Relaxed point defects in SiTi2Os3 (P-3m1)

Each is one defect in a periodic cell, named by the atoms that it adds and removes. Nearby atoms may have rearranged, and its site needn't be the most stable one. Unless it was free, the lattice is the bulk crystal's, which may come from another functional.

One interstitial H atom (HOs24Si8Ti16), relaxed in r2SCAN with the lattice free:
49
Lattice="8.5595 0.0002 0.0011 4.2796 -7.4189 0.0026 -0.0013 0.0029 -10.5374" pbc="T T T"
Os 6.434 -6.234 -9.723
Os 10.694 -6.186 -9.673
Os 4.289 -2.483 -9.671
Os 8.562 -2.482 -9.674
Ti 8.578 -4.951 -8.812
Ti 4.212 -4.945 -8.823
Ti 2.145 -1.255 -8.816
Ti 6.425 -1.233 -8.821
H 5.996 -5.241 -8.404
Os 6.431 -3.664 -7.878
Os 10.697 -3.718 -7.899
Os 4.283 -0.009 -7.911
Os 8.562 -0.013 -7.913
Ti 10.699 -6.194 -6.989
Ti 4.279 -2.473 -6.992
Ti 8.571 -2.471 -6.99
Ti 6.439 -6.239 -6.926
Os 4.283 -4.95 -6.128
Os 8.563 -4.952 -6.136
Os 2.146 -1.253 -6.135
Os 6.426 -1.24 -6.142
Si 6.426 -3.714 -5.26
Si 10.705 -3.722 -5.263
Si 4.295 -0.011 -5.265
Si 8.558 -0.009 -5.267
Os 6.427 -6.195 -4.396
Os 10.706 -6.191 -4.405
Os 4.286 -2.482 -4.404
Os 8.566 -2.482 -4.404
Ti 4.284 -4.953 -3.544
Ti 8.568 -4.953 -3.546
Ti 2.146 -1.249 -3.544
Ti 6.427 -1.245 -3.549
Os 2.146 -3.719 -2.636
Os 6.426 -3.717 -2.641
Os 4.288 -0.01 -2.642
Os 8.564 -0.01 -2.639
Ti 6.425 -6.193 -1.748
Ti 10.705 -6.189 -1.732
Ti 4.283 -2.483 -1.731
Ti 8.569 -2.482 -1.732
Os 4.288 -4.957 -0.868
Os 8.562 -4.956 -0.872
Os 2.147 -1.248 -0.873
Os 6.425 -1.241 -0.876
Si 6.431 -3.686 -0.059
Si 10.7 -3.713 -0.015
Si 4.293 -0.018 -0.018
Si 8.556 -0.017 -0.017
